Relaxed structures: amorphous SiO2/HfO2 with an oxide layer of 50% Ho and 50% Sc

Each slab has the added oxide between SiO2 below and HfO2 above. Learned potentials melted, quenched and relaxed it. DFT then relaxed only its middle, for up to 12 steps.

A slab (Hf24Ho4O108Sc4Si24), relaxed in r2SCAN:
164
Lattice="10.5 0 0 0 10.5 0 0 0 29" pbc="T T F"
O 2.17 0.05 5.311
O 4.675 0.869 5.336
O 9.89 1.242 5.27
O 7.197 1.579 5.513
O 4.207 8.718 5.673
O 5.341 3.475 5.792
Si 3.661 10.243 5.941
Si 0.76 0.581 5.964
Si 5.706 1.906 6.056
O 4.379 6.017 6.05
O 2.787 3.875 6.153
Si 8.631 1.666 6.264
Si 4.265 4.461 6.505
Si 4.683 7.5 6.663
O 0.191 9.733 6.67
O 0.354 4.46 6.821
O 1.183 1.843 6.889
O 8.65 3.185 6.853
O 6.298 7.531 6.925
Si 1.56 3.396 7.1
O 8.454 5.859 7.228
O 8.646 0.603 7.506
Si 9.352 4.511 7.457
O 3.704 10.429 7.566
O 5.608 1.663 7.673
Si 7.62 7.162 7.812
O 8.622 8.437 7.809
Si 9.533 9.768 7.813
O 3.813 7.754 8.019
O 4.452 4.374 8.13
Si 4.726 0.668 8.596
O 2.054 3.38 8.646
O 9.582 4.357 9.053
Si 3.584 3.404 9.183
O 7.183 6.919 9.334
O 10.22 10.055 9.25
O 4.064 1.873 9.533
Si 3.454 7.357 9.542
O 5.517 10.147 9.514
O 2.33 6.183 9.717
O 2.867 8.713 10.141
O 10.2 2.093 10.218
O 4.755 6.791 10.319
Si 9.956 3.668 10.458
Si 0.009 0.504 10.555
O 3.438 3.997 10.697
Si 6.31 7.065 10.69
O 1.624 0.402 10.881
Si 2.219 5.117 10.941
O 0.778 4.415 11.022
Si 5.677 10.041 11.156
O 6.341 8.572 11.308
Si 2.584 9.693 11.393
O 8.71 3.874 11.509
O 6.877 5.906 11.649
O 4.107 10.319 11.722
O 9.58 0.103 11.775
O 6.44 0.808 11.761
Si 7.507 4.61 12.396
O 2.561 5.778 12.351
Ho 4.613 2.196 12.509
O 6.435 3.404 12.613
O 1.941 8.906 12.605
Ho 8.412 1.421 12.891
O 10.313 2.51 13.494
O 4.207 4.225 13.819
Si 2.89 5.17 13.847
O 7.95 4.986 13.899
O 6.234 8.166 14.03
O 5.077 1.169 14.205
O 2.486 1.697 14.204
O 1.601 4.23 14.208
Si 1.172 2.627 14.359
Sc 1.752 8.234 14.393
O 7.832 10.278 14.465
O 2.963 6.563 14.693
O 8.774 7.787 14.799
O 7.84 2.564 14.946
Sc 6.004 4.181 14.932
Si 7.438 8.708 14.91
O 3.042 9.377 15.2
Ho 9.459 4.135 15.322
Ho 4.758 7.776 15.462
Hf 6.672 1.082 15.558
Hf 3.591 0.691 15.731
O 0.392 8.899 15.761
O 0.552 2.607 15.866
O 5.646 5.815 15.889
O 10.491 6.166 15.865
Si 9.859 7.645 15.969
O 5.264 10.036 16.007
O 5.385 2.595 16.137
O 7.067 8.561 16.528
O 1.985 0.682 17.34
O 7.062 0.892 17.58
O 9.667 4.104 17.581
O 9.589 7.866 17.579
O 7.028 4.189 17.68
O 4.702 7.809 17.734
O 9.905 0.724 17.794
O 4.482 0.846 17.817
O 1.728 4.26 17.785
O 1.788 7.734 17.751
Hf 0.614 2.512 17.933
O 4.466 4.223 17.938
Sc 5.716 5.819 17.946
Hf 0.715 9.536 17.924
Sc 0.711 5.95 18.042
Hf 5.807 9.591 17.972
Hf 5.77 2.64 18.182
O 7.352 6.219 19.127
Hf 8.515 0.794 19.234
Hf 8.438 4.284 19.183
O 7.396 9.44 19.243
Hf 3.176 0.756 19.335
Hf 3.09 4.282 19.336
Hf 3.225 7.708 19.267
Hf 8.561 7.757 19.348
O 2.023 2.402 19.427
O 2.081 9.555 19.436
O 7.349 2.496 19.534
O 2.071 6.037 19.58
O 9.851 2.543 19.663
O 9.839 6.002 19.661
O 4.574 6.059 19.738
O 4.631 9.535 19.713
O 9.935 9.458 19.68
O 4.553 2.471 19.811
O 3.457 0.765 21.392
O 8.708 0.763 21.386
O 3.466 4.258 21.392
O 8.717 4.252 21.387
O 3.459 7.768 21.395
O 8.711 7.762 21.388
O 0.735 0.763 21.587
O 5.985 0.761 21.588
O 0.745 4.26 21.58
O 5.994 4.26 21.58
O 0.737 7.762 21.587
O 5.986 7.763 21.589
Hf 4.873 2.512 21.875
Hf 10.123 2.512 21.872
Hf 4.877 6.009 21.876
Hf 10.128 6.008 21.871
Hf 4.87 9.513 21.881
Hf 10.122 9.513 21.873
Hf 2.206 0.763 22.977
Hf 7.458 0.761 22.973
Hf 2.21 4.26 22.974
Hf 7.462 4.257 22.971
Hf 2.208 7.762 22.977
Hf 7.461 7.76 22.973
O 3.501 2.513 23.349
O 8.751 2.507 23.346
O 3.505 6.011 23.345
O 8.756 6.006 23.339
O 8.752 9.512 23.343
O 1.059 2.515 23.401
O 6.311 2.513 23.401
O 1.065 6.009 23.4
O 6.317 6.008 23.401
O 1.059 9.512 23.4
O 3.5 9.517 23.353
O 6.312 9.511 23.403

A slab (Hf24Ho4O108Sc4Si24), relaxed in r2SCAN:
164
Lattice="10.5 0 0 0 10.5 0 0 0 29" pbc="T T F"
O 2.688 8.373 5.259
O 5.634 8.903 5.299
O 8.114 7.74 5.356
O 8.917 5.226 5.591
O 0.233 7.231 5.58
O 9.83 2.774 5.803
O 2.514 5.866 5.929
O 7.098 3.295 6.008
Si 9.237 6.753 6.019
Si 4.132 8.754 5.961
O 1.936 1.716 6.079
Si 1.753 7.309 6.106
Si 7.04 8.724 6.103
O 4.945 4.82 6.249
O 4.581 2.198 6.269
Si 8.638 3.799 6.304
O 7.721 10.191 6.322
Si 0.407 1.832 6.631
O 3.812 10.216 6.569
O 10.269 0.332 6.675
Si 5.612 3.394 6.673
Si 3.354 1.25 6.78
Si 3.883 5.871 6.824
O 4.424 7.41 6.849
Si 8.854 0.055 7.435
O 9.16 6.843 7.642
O 6.888 8.104 7.624
O 1.863 7.658 7.726
O 8.757 3.938 7.931
O 0.353 2.418 8.169
O 3.043 1.366 8.349
O 8.46 1.379 8.285
O 5.71 3.415 8.277
O 3.432 5.638 8.379
Si 8.254 7.881 8.496
O 9.001 9.326 8.479
Si 9.342 2.672 8.762
Si 2.546 6.866 9.004
Si 5.642 3.281 9.914
O 3.177 8.081 9.932
Si 3.081 1.695 9.973
O 8.016 7.345 9.973
O 4.092 2.921 10.231
O 1.616 6.327 10.246
O 9.472 2.804 10.324
O 6.537 2.073 10.49
O 1.651 2.235 10.481
O 6.002 4.672 10.739
O 3.471 0.479 11.052
Si 0.201 2.092 11.133
Si 2.406 7.404 11.229
O 10.342 0.558 11.414
Si 7.871 7.831 11.507
O 7.959 9.457 11.611
Sc 7.162 0.848 11.85
O 6.488 7.105 12.041
O 3.641 6.823 12.079
Si 6.403 5.369 12.161
O 1.388 8.201 12.201
Sc 10.096 9.32 12.318
O 9.126 7.444 12.437
O 0.143 3.058 12.453
Si 3.938 0.234 12.616
O 5.541 10.385 12.667
O 7.766 4.959 12.836
O 2.477 4.675 13.017
O 8.222 1.859 13.178
O 5.2 5.274 13.274
Si 3.624 5.697 13.314
O 3.467 1.423 13.602
Si 9.609 2.493 13.631
O 3.408 9.461 13.586
Ho 5.304 8.164 13.908
Ho 2.011 2.914 14.094
O 0.2 1.416 14.16
O 10.477 9.267 14.233
Ho 8.813 6.119 14.339
Hf 1.597 7.891 14.36
O 3.463 6.828 14.513
O 9.766 3.749 14.696
O 0.415 6.496 14.772
O 7.175 7.639 15.082
O 3.563 3.879 15.31
Sc 3.569 0.015 15.579
Sc 0.151 0.19 15.651
O 5.204 9.276 15.848
O 1.912 1.363 16.025
O 1.92 9.035 15.994
O 8.15 4.82 16.118
O 4.829 1.575 16.243
O 8.935 1.865 16.19
Si 9.189 3.511 16.302
Si 4.284 3.097 16.454
Hf 6.715 8.338 16.943
O 5.529 3.706 17.343
O 0.08 3.813 17.255
Ho 7 1.538 17.396
O 5.643 6.628 17.445
O 7.878 10.015 17.573
O 3.089 3.192 17.718
O 0.473 6.859 17.738
O 0.373 10.364 17.716
O 2.929 6.804 17.83
O 8.161 6.973 17.764
O 3.106 10.319 17.84
O 8.126 3.35 17.927
Hf 7.069 5.225 17.926
Hf 1.828 1.442 18.066
Hf 1.576 5.202 18.082
Hf 1.712 8.546 18.059
O 5.488 8.737 18.818
O 5.503 1.541 19.08
Hf 4.45 6.877 19.133
Hf 9.311 10.23 19.199
O 0.354 1.863 19.297
Hf 9.564 3.348 19.334
Hf 4.469 3.39 19.34
Hf 9.534 6.944 19.268
Hf 4.433 10.338 19.365
O 5.567 5.093 19.494
O 0.258 8.644 19.478
O 2.991 4.974 19.646
O 0.291 5.071 19.55
O 8.308 1.489 19.686
O 8.248 5.176 19.689
O 3.049 8.573 19.73
O 3.039 1.586 19.768
O 8.287 8.59 19.817
O 4.164 3.336 21.387
O 9.415 3.329 21.389
O 4.17 6.829 21.387
O 9.419 6.831 21.387
O 4.169 10.327 21.39
O 9.418 10.328 21.389
O 1.639 3.329 21.584
O 6.889 3.33 21.583
O 1.645 6.832 21.579
O 6.894 6.831 21.586
O 1.642 10.33 21.584
O 6.892 10.329 21.581
Hf 2.755 1.58 21.873
Hf 8.006 1.58 21.873
Hf 2.757 5.081 21.871
Hf 8.006 5.08 21.872
Hf 2.761 8.581 21.873
Hf 8.01 8.58 21.874
Hf 0.169 3.329 22.973
Hf 5.418 3.33 22.971
Hf 0.176 6.83 22.968
Hf 5.423 6.83 22.973
Hf 0.173 10.328 22.973
Hf 5.426 10.328 22.971
O 4.129 1.586 23.342
O 9.378 1.581 23.346
O 4.126 5.083 23.348
O 9.379 5.083 23.343
O 4.134 8.579 23.347
O 9.385 8.581 23.346
O 1.319 1.579 23.4
O 6.569 1.578 23.396
O 1.319 5.08 23.394
O 6.568 5.079 23.397
O 1.325 8.578 23.396
O 6.575 8.581 23.398

A slab (Hf24Ho4O108Sc4Si24), relaxed in r2SCAN:
164
Lattice="10.5 0 0 0 10.5 0 0 0 29" pbc="T T F"
O 8.064 9.692 5.206
O 6.904 7.275 5.447
O 8.141 2.042 5.647
O 1.685 6.778 5.717
O 9.667 7.594 5.722
O 1.143 9.414 5.711
O 4.306 6.373 5.844
Si 8.178 8.204 5.911
O 1.596 1.596 6.025
O 2.412 4.269 6.085
Si 8.206 0.493 6.201
Si 0.683 7.931 6.245
O 10.346 3.455 6.4
Si 2.838 5.842 6.371
Si 5.647 7.048 6.5
Si 0.858 0.258 6.593
O 9.749 0.4 6.715
Si 1.409 3.101 6.658
Si 8.802 3.103 6.724
O 8.108 4.556 6.899
O 5.395 8.51 7.229
O 6.993 0.261 7.296
O 7.948 8.412 7.532
O 6.148 6.028 7.648
O 0.767 7.976 7.875
O 2.857 6.079 7.965
Si 6.639 9.309 7.964
O 8.52 2.298 8.121
O 1.36 10.481 8.116
O 1.627 2.932 8.245
Si 7.375 5.182 8.216
Si 0.899 9.18 8.966
O 8.454 5.974 9.102
O 6.852 3.969 9.15
Si 7.499 2.516 9.41
Si 3.408 5.836 9.494
O 6.381 9.302 9.512
Si 2.151 3.054 9.778
O 10.016 9.479 9.832
O 6.158 1.696 9.911
O 4.969 5.548 9.892
O 2.568 4.583 10.051
O 3.437 2.113 10.233
O 1.94 9.154 10.192
O 3.263 7.13 10.387
O 8.563 2.54 10.615
O 0.784 2.825 10.592
Si 8.373 6.183 10.688
O 8.09 7.725 10.946
Si 4.934 2.088 10.972
Si 6.99 8.952 10.963
Si 2.354 8.057 11.313
O 7.97 10.198 11.343
Si 9.971 2.386 11.376
Si 5.487 5.148 11.375
O 7.15 5.346 11.419
O 9.656 5.504 11.413
Si 9.592 9.89 11.38
O 5.221 3.568 11.536
O 1.119 7.112 11.734
O 10.252 0.844 11.824
O 5.781 8.538 11.878
O 4.933 1.152 12.319
Si 0.379 5.94 12.503
O 3.024 8.752 12.576
O 9.978 9.006 12.631
O 4.937 5.842 12.716
O 9.699 3.087 12.797
O 1.437 4.787 12.886
O 1.844 2.174 13.321
Ho 2.961 0.216 13.35
Ho 8.263 4.668 13.417
O 9.944 6.233 13.771
Sc 5.551 8.098 13.762
Si 1.799 3.652 14.018
Hf 6.238 0.712 14.132
O 6.508 3.298 14.077
O 7.25 6.57 14.147
O 7.131 9.484 14.067
Sc 10.373 1.688 14.191
Ho 8.96 8.165 14.332
O 4.673 10.065 14.436
Sc 4.955 4.778 14.476
O 3.219 4.017 14.678
O 8.416 1.507 14.829
O 1.184 0.119 14.876
O 0.561 3.441 15.097
O 5.037 6.888 15.414
O 8.429 4.581 15.597
O 0.055 8.392 15.83
Hf 7.36 2.836 16.013
Si 1.227 9.454 16.017
O 5.913 1.371 16.14
Hf 7.122 6.186 16.191
O 2.725 8.877 16.202
O 5.865 4.318 16.419
O 8.11 7.85 16.404
Ho 10.171 4.343 17.144
Hf 4.18 7.816 17.14
O 8.714 2.632 17.518
O 3.269 6.02 17.533
O 0.797 10.108 17.506
O 0.569 6.259 17.606
O 0.92 2.561 17.696
O 5.378 9.454 17.697
O 5.819 6.522 17.787
Sc 9.614 7.668 17.776
O 3.929 2.769 17.923
O 8.416 5.725 17.912
Hf 4.798 0.915 17.951
Hf 9.935 1.121 18.11
Hf 4.634 4.648 18.145
O 8.466 10.347 18.2
O 3.055 8.111 18.903
O 3.065 0.681 18.998
Hf 1.839 6.183 19.144
Hf 2.147 2.78 19.249
Hf 6.955 9.52 19.238
O 8.323 7.975 19.307
Hf 1.834 9.595 19.311
Hf 7.114 6.332 19.363
O 5.91 0.842 19.534
O 3.132 4.539 19.545
O 0.65 4.417 19.593
O 5.919 4.63 19.653
O 0.584 7.959 19.657
O 0.498 0.936 19.758
O 5.842 7.913 19.832
O 1.785 2.7 21.367
O 7.041 2.697 21.375
O 1.79 6.196 21.367
O 7.04 6.19 21.372
O 1.785 9.694 21.366
O 7.035 9.7 21.374
O 4.511 2.696 21.56
O 9.761 2.7 21.571
O 4.513 6.196 21.568
O 9.762 6.2 21.564
O 4.509 9.699 21.569
O 9.755 9.697 21.558
Hf 0.371 0.946 21.847
Hf 0.375 7.95 21.848
Hf 5.626 0.949 21.858
Hf 5.628 4.446 21.855
Hf 0.376 4.451 21.852
Hf 5.623 7.948 21.855
Hf 3.037 2.696 22.951
Hf 8.289 2.697 22.962
Hf 3.037 6.196 22.954
Hf 8.291 6.197 22.956
Hf 3.034 9.696 22.953
Hf 8.289 9.696 22.955
O 1.738 0.946 23.319
O 6.991 0.951 23.334
O 6.992 4.446 23.333
O 1.74 4.452 23.329
O 1.742 7.949 23.323
O 6.994 7.946 23.325
O 9.433 0.942 23.375
O 4.18 0.951 23.379
O 4.182 4.442 23.374
O 9.435 4.452 23.38
O 4.183 7.946 23.379
O 9.436 7.949 23.376

A slab (Hf24Ho4O108Sc4Si24), relaxed in r2SCAN:
164
Lattice="10.5 0 0 0 10.5 0 0 0 29" pbc="T T F"
O 3.106 8.949 5.182
O 0.48 10.253 5.211
O 5.95 8.423 5.333
O 4.925 0.256 5.662
O 8.492 9.428 5.769
O 8.967 1.576 5.911
Si 4.584 9.181 5.859
Si 1.683 9.349 5.905
O 7.892 6.78 6.008
Si 9.61 0.079 6.089
Si 7.364 8.308 6.177
O 0.907 7.991 6.298
O 6.48 2.259 6.425
O 8.209 4.13 6.601
O 10.202 5.732 6.72
Si 8.014 2.541 6.833
Si 5.309 1.259 6.866
Si 8.597 5.654 6.952
O 3.987 2.076 7.235
O 2.145 10.183 7.217
Si 0.682 6.831 7.376
O 4.511 8.769 7.454
O 10.131 0.107 7.646
O 2.105 6.207 7.748
O 7.072 8.589 7.76
O 5.833 0.377 8.129
Si 1.116 0.447 8.21
O 1.533 2.036 8.195
O 8.243 2.182 8.405
Si 3.064 2.583 8.433
Si 5.747 9.278 8.399
O 3.358 4.165 8.5
O 8.265 6.064 8.501
O 0.012 7.313 8.781
Si 2.675 5.5 9.068
O 3.772 6.542 9.637
Si 9.204 6.77 9.605
O 1.272 0.003 9.743
Si 7.535 2.54 9.845
O 3.626 2.065 9.895
O 7.052 4.088 9.858
O 5.447 8.675 9.864
O 1.659 5.02 10.2
O 6.194 1.772 10.432
O 8.261 7.809 10.397
Si 4.854 7.313 10.541
O 9.808 5.86 10.799
O 8.728 2.211 10.886
O 6.001 6.276 10.968
Si 4.754 2.284 11.056
Si 6.425 4.738 11.229
O 10.428 8.811 11.197
Si 0.856 10.108 11.233
Si 0.756 5.549 11.425
O 8.216 10.155 11.387
O 5.014 3.873 11.536
Si 8.855 8.681 11.621
Si 8.903 1.013 11.931
O 4.075 7.835 11.87
O 1.548 6.868 12.03
O 2.206 9.607 12.023
O 0.034 0.752 12.064
O 4.261 1.623 12.443
O 7.499 4.519 12.375
Si 2.579 8.022 12.449
O 0.572 4.442 12.555
O 8.81 8.185 13.139
O 8.168 1.304 13.326
Ho 3.916 10.476 13.815
O 2.759 8.252 14.022
Ho 4.313 3.751 14.275
Sc 7.506 4.173 14.289
O 5.847 5.378 14.277
O 5.943 10.43 14.294
Si 7.024 1.087 14.481
Hf 0.658 4.446 14.524
O 2.541 5.06 14.492
O 6.308 2.56 14.611
O 9.384 3.3 14.726
O 3.12 1.85 15.136
O 0.141 6.191 15.127
Ho 9.486 7.977 15.12
O 0.751 0.748 15.584
Ho 2.445 6.941 15.713
O 8.015 0.774 15.778
Sc 6.035 6.36 15.96
O 3.302 10.034 16.004
Si 2.302 0.823 16.107
Hf 9.722 1.948 16.123
O 7.61 8.106 16.114
O 4.382 4.714 16.237
O 7.505 4.866 16.311
O 0.873 3.438 16.417
O 4.448 7.601 16.435
O 0.764 8.498 16.554
Sc 7.639 9.66 17.43
Sc 4.565 9.257 17.507
O 5.925 0.375 17.777
O 9.471 0.516 17.837
O 2.002 0.696 17.773
O 9.215 3.053 17.791
O 2.222 5.821 17.868
Hf 4.196 4.529 18.09
O 5.912 5.81 18.105
Hf 0.39 9.579 18.147
Hf 0.678 4.267 18.215
Hf 7.629 4.49 18.243
O 9.506 5.554 18.161
O 5.633 3.209 18.4
O 6.35 8.534 18.523
O 9.114 8.564 18.491
O 2.688 3.32 18.648
O 3.869 8.187 19.171
Hf 5.997 1.507 19.418
Hf 9.255 1.746 19.527
O 0.858 8.158 19.508
Hf 2.232 1.636 19.578
Hf 2.393 6.902 19.586
Hf 9.543 6.951 19.559
Hf 5.723 7.1 19.586
O 0.484 2.872 19.66
O 7.669 2.97 19.729
O 0.614 0.35 20.003
O 7.667 0.412 20.018
O 4.105 0.81 19.971
O 4.098 5.675 20.01
O 7.648 6.012 19.957
O 0.692 5.649 20.062
O 2.379 1.641 21.676
O 5.88 1.641 21.68
O 9.38 1.642 21.679
O 2.381 6.893 21.685
O 5.88 6.889 21.682
O 9.384 6.893 21.682
O 2.384 4.365 21.875
O 5.882 4.362 21.876
O 9.383 4.366 21.879
O 2.383 9.614 21.878
O 5.883 9.612 21.874
O 9.382 9.614 21.876
Hf 0.631 0.229 22.16
Hf 4.134 0.227 22.16
Hf 7.634 0.228 22.163
Hf 0.633 5.481 22.167
Hf 4.133 5.479 22.165
Hf 7.633 5.478 22.164
Hf 2.383 2.89 23.262
Hf 5.882 2.89 23.265
Hf 9.383 2.89 23.265
Hf 2.381 8.143 23.27
Hf 5.882 8.141 23.266
Hf 9.382 8.142 23.267
O 0.632 1.595 23.632
O 4.132 1.595 23.63
O 7.633 1.595 23.637
O 0.631 6.847 23.641
O 4.134 6.846 23.638
O 7.633 6.846 23.636
O 0.635 4.036 23.689
O 4.132 4.037 23.69
O 7.631 4.036 23.691
O 0.632 9.289 23.689
O 4.133 9.288 23.69
O 7.631 9.287 23.69

A slab (Hf24Ho4O108Sc4Si24), relaxed in r2SCAN:
164
Lattice="10.5 0 0 0 10.5 0 0 0 29" pbc="T T F"
O 5.563 3.87 5.367
O 8.309 4.967 5.382
O 2.836 3.386 5.602
O 0.028 6.51 5.641
O 0.514 9.245 5.757
O 0.252 3.848 5.865
O 1.137 1.319 6.059
Si 7.028 4.199 6.069
Si 9.777 5.136 6.103
Si 4.324 3.213 6.244
O 6.629 0.207 6.262
O 9.182 0.542 6.281
O 7.637 2.713 6.278
Si 1.472 2.885 6.338
O 4.456 1.588 6.372
O 4.326 9.26 6.421
Si 0.607 7.782 6.471
Si 0.201 0.11 6.592
Si 5.103 0.162 6.814
Si 7.81 1.194 6.777
O 2.194 7.564 6.789
O 6.644 5.121 7.364
Si 3.623 8.075 7.36
O 4.559 6.758 7.574
O 4.365 4.037 7.666
O 9.522 5.233 7.691
O 10.154 7.907 7.795
O 1.792 2.909 7.93
Si 5.218 5.362 8.133
O 0.399 10.289 8.214
O 5.194 0.178 8.421
O 7.838 1.337 8.379
O 3.38 8.829 8.785
Si 10.381 8.952 9.027
Si 9.534 4.885 9.25
Si 1.872 3.583 9.425
O 8.378 3.777 9.487
Si 4.126 10.061 9.515
O 0.527 4.402 9.563
O 5.577 5.342 9.662
O 8.908 9.139 9.728
Si 7.844 2.253 9.755
O 3.084 4.624 9.863
O 3.022 0.582 9.996
O 0.776 8.216 10.155
O 9.53 6.154 10.268
O 6.33 2.297 10.42
Si 4.357 5.222 10.697
O 1.7 2.666 10.817
O 4.777 9.374 10.838
O 8.867 1.726 10.889
O 6.846 7.871 10.988
Si 10.473 7.172 11.141
Si 8.206 8.728 11.158
O 4.333 6.706 11.341
Si 5.326 8.057 11.601
Sc 2.218 0.583 11.79
Si 5.558 2.596 11.826
O 4.962 4.175 11.797
O 0.249 0.195 11.867
O 9.339 7.918 12.017
O 8.006 10.099 11.999
Si 9.245 0.688 12.083
O 1.163 6.721 12.134
O 4.327 1.669 12.29
Si 1.434 3.308 12.309
O 2.479 4.539 12.546
O 10.469 3.839 12.746
O 6.611 2.785 13.046
O 5.353 8.234 13.158
O 1.855 2.11 13.265
Si 1.933 5.88 13.28
O 9.125 1.231 13.642
O 2.488 10.294 13.685
Ho 4.958 5.03 13.98
O 3.19 6.542 14.008
Si 10.154 4.467 14.268
O 8.805 5.273 14.314
Hf 3.846 1.33 14.404
Hf 7.26 1.603 14.483
O 0.865 5.59 14.453
O 5.658 0.548 14.701
Ho 0.712 1.043 14.924
Ho 2.093 8.399 14.939
O 4.298 3.317 14.964
O 6.267 6.228 15.021
Sc 5.596 8.215 15.116
O 10.439 3.334 15.416
Sc 8.134 6.616 15.643
O 7.43 8.55 15.613
O 0.39 9.515 15.613
O 3.848 9.089 15.696
O 2.569 1.625 15.858
O 7.321 2.77 15.949
O 1.949 7.704 17.146
Ho 3.454 3.532 17.154
O 8.776 5.162 17.237
O 1.853 5.039 17.255
O 5.366 7.52 17.28
O 9.111 7.65 17.291
O 8.934 10.271 17.448
Hf 0.132 3.954 17.498
O 5.488 4.617 17.491
O 5.504 10.088 17.503
Hf 0.189 9.03 17.642
O 2.017 10.129 17.638
Hf 7.305 3.727 17.731
Hf 3.759 8.856 17.726
Sc 7.248 8.879 17.661
O 1.376 2.547 18.069
O 9.208 2.704 18.154
O 3.906 2.007 18.584
O 6.928 2.111 18.834
Hf 5.391 6.171 18.881
Hf 1.973 6.308 18.882
Hf 5.443 0.816 19.026
Hf 2.119 0.993 19.004
Hf 8.788 0.957 18.999
Hf 8.966 6.428 18.984
O 7.189 7.389 19.071
O 3.671 7.416 19.162
O 0.267 7.566 19.175
O 0.136 4.973 19.323
O 3.616 4.929 19.38
O 0.164 10.472 19.374
O 7.271 4.912 19.451
O 3.737 10.115 19.493
O 7.232 10.147 19.482
O 1.939 0.85 21.091
O 5.444 0.848 21.09
O 8.943 0.852 21.092
O 1.948 6.1 21.105
O 5.447 6.099 21.105
O 8.95 6.105 21.111
O 1.943 3.573 21.296
O 5.446 3.573 21.293
O 8.946 3.577 21.299
O 1.948 8.82 21.288
O 5.446 8.818 21.289
O 8.947 8.823 21.297
Hf 0.196 4.691 21.592
Hf 3.696 4.688 21.585
Hf 7.196 4.691 21.59
Hf 0.198 9.939 21.573
Hf 3.697 9.937 21.571
Hf 7.195 9.936 21.575
Hf 1.943 2.098 22.679
Hf 5.444 2.098 22.678
Hf 8.943 2.099 22.68
Hf 1.949 7.354 22.686
Hf 5.447 7.352 22.687
Hf 8.949 7.355 22.693
O 0.191 0.804 23.048
O 3.694 0.805 23.043
O 7.193 0.804 23.047
O 0.194 3.245 23.114
O 3.694 3.246 23.108
O 7.193 3.246 23.112
O 0.204 6.058 23.068
O 3.699 6.057 23.059
O 7.197 6.057 23.065
O 0.201 8.501 23.107
O 3.697 8.502 23.107
O 7.195 8.5 23.108

A slab (Hf24Ho4O108Sc4Si24), relaxed in r2SCAN:
164
Lattice="10.5 0 0 0 10.5 0 0 0 29" pbc="T T F"
O 8.124 0.929 5.235
O 9.106 3.44 5.435
O 7.974 6.078 5.379
O 5.513 0.102 5.548
O 0.269 1.223 5.507
O 7.489 8.835 5.452
Si 9.298 1.867 5.873
Si 7.098 10.354 5.897
O 2.879 0.58 6.047
O 4.642 2.486 6.14
Si 7.268 7.373 6.132
Si 8.251 4.642 6.157
O 5.643 7.14 6.172
O 1.047 9.253 6.312
Si 1.318 0.357 6.427
Si 4.408 0.924 6.431
O 6.774 4.021 6.357
O 4.247 4.987 6.394
O 2.831 7.26 6.491
Si 5.257 3.793 6.826
Si 4.265 6.544 6.814
Si 1.547 7.996 7.218
O 7.22 0.104 7.509
O 9.171 1.807 7.493
O 9.016 5.047 7.547
O 0.276 7.023 7.5
O 8.074 7.434 7.566
O 4.71 0.629 8.021
O 1.049 0.831 7.964
Si 9.333 6.546 8.121
O 5.75 8.758 8.325
O 5.366 3.629 8.439
O 4.401 6.579 8.436
Si 10.263 1.562 8.646
O 2.059 8.61 8.625
Si 6.03 10.327 8.562
O 2.837 3.448 8.999
O 0.218 3.023 9.207
Si 5.139 7.674 9.323
Si 4.341 3.38 9.669
O 9.276 6.442 9.713
O 9.655 0.679 9.841
Si 1.544 3.483 9.992
Si 2.541 8.741 10.146
O 6.368 0.068 10.159
O 6.379 7.164 10.212
O 4.304 1.917 10.415
O 4.096 8.325 10.359
O 2.492 10.325 10.403
O 1.397 4.977 10.598
O 9.377 8.772 10.737
O 4.697 4.487 10.805
O 1.72 7.646 11.021
Si 3.008 1.186 11.114
O 1.852 2.347 11.12
Si 9.263 7.236 11.098
Si 9.624 10.321 11.21
Si 1.387 6.187 11.683
Si 6.617 0.064 11.801
Si 6.417 7.389 11.8
O 8.248 0.23 12.04
O 10.276 6.406 12.059
O 7.985 7.016 12.132
O 7.04 4.431 12.19
Si 5.466 4.72 12.247
O 0.358 10.411 12.159
O 6.19 8.948 12.297
O 5.373 6.406 12.521
O 3.381 0.735 12.606
O 6.031 1.042 12.901
O 2.135 5.799 13.014
O 4.679 3.864 13.357
Hf 8.52 5.151 13.434
O 9.362 3.312 13.451
Ho 1.531 10.444 13.94
Hf 4.057 2.119 14.046
Sc 8.524 1.597 14.13
O 2.077 2.195 14.131
O 2.696 8.512 14.102
Ho 4.844 8.788 14.366
Sc 0.676 3.64 14.539
O 10.17 5.543 14.689
O 7.319 5.686 14.774
O 10.088 0.622 14.854
Hf 2.528 6.576 14.89
O 4.381 0.318 15.059
O 4.419 6.769 15.249
O 2.196 4.606 15.568
O 7.605 2.312 15.661
O 6.047 8.622 16.123
O 2.093 0.136 16.163
O 10.279 3.05 16.169
O 3.736 2.354 16.258
Si 3.576 0.737 16.449
O 1.359 7.274 16.387
O 8.955 7.82 16.394
Ho 6.287 6.5 16.458
Hf 10.104 6.241 16.556
Sc 0.311 1.14 16.736
Hf 8.384 3.081 17.283
Hf 2.454 3.791 17.428
O 8.158 5.157 17.479
O 4.162 10.377 17.667
O 0.743 4.937 17.774
O 4.04 4.928 17.764
O 0.314 9.839 17.836
O 7.614 10.224 17.807
O 1.688 2.014 18.114
Ho 2.365 8.854 18.101
Hf 9.08 8.852 18.099
Hf 5.813 9.215 18.129
O 9.468 1.675 18.331
O 4.511 7.683 18.351
O 7.212 7.633 18.547
O 7.081 2.591 18.683
O 9.804 7.077 18.819
Hf 4.019 6.011 19.42
O 2.21 7.13 19.359
Sc 0.704 0.73 19.549
Hf 7.705 0.912 19.497
Hf 7.813 5.912 19.458
Hf 0.737 5.8 19.578
O 5.962 5.283 19.835
O 2.439 4.635 19.9
O 2.165 9.998 19.887
O 6.117 10.145 19.899
O 9.41 4.785 20.018
O 9.325 10.079 19.962
O 0.666 0.8 21.61
O 4.166 0.807 21.607
O 7.666 0.807 21.609
O 0.67 6.05 21.614
O 4.167 6.058 21.612
O 7.666 6.059 21.614
O 0.668 3.524 21.805
O 4.167 3.532 21.808
O 7.67 3.533 21.802
O 0.667 8.774 21.796
O 4.168 8.781 21.809
O 7.666 8.781 21.808
Hf 2.417 4.645 22.097
Hf 5.918 4.65 22.093
Hf 9.421 4.647 22.096
Hf 2.416 9.894 22.089
Hf 5.916 9.898 22.095
Hf 9.418 9.896 22.09
Hf 0.666 2.056 23.195
Hf 4.166 2.059 23.193
Hf 7.667 2.063 23.192
Hf 0.667 7.311 23.194
Hf 4.166 7.309 23.198
Hf 7.666 7.313 23.199
O 2.416 0.764 23.561
O 5.914 0.769 23.564
O 9.416 0.766 23.562
O 2.415 3.206 23.625
O 5.919 3.209 23.617
O 9.417 3.208 23.622
O 2.42 6.017 23.568
O 5.915 6.019 23.567
O 9.417 6.019 23.567
O 2.412 8.459 23.62
O 5.917 8.46 23.626
O 9.421 8.461 23.618
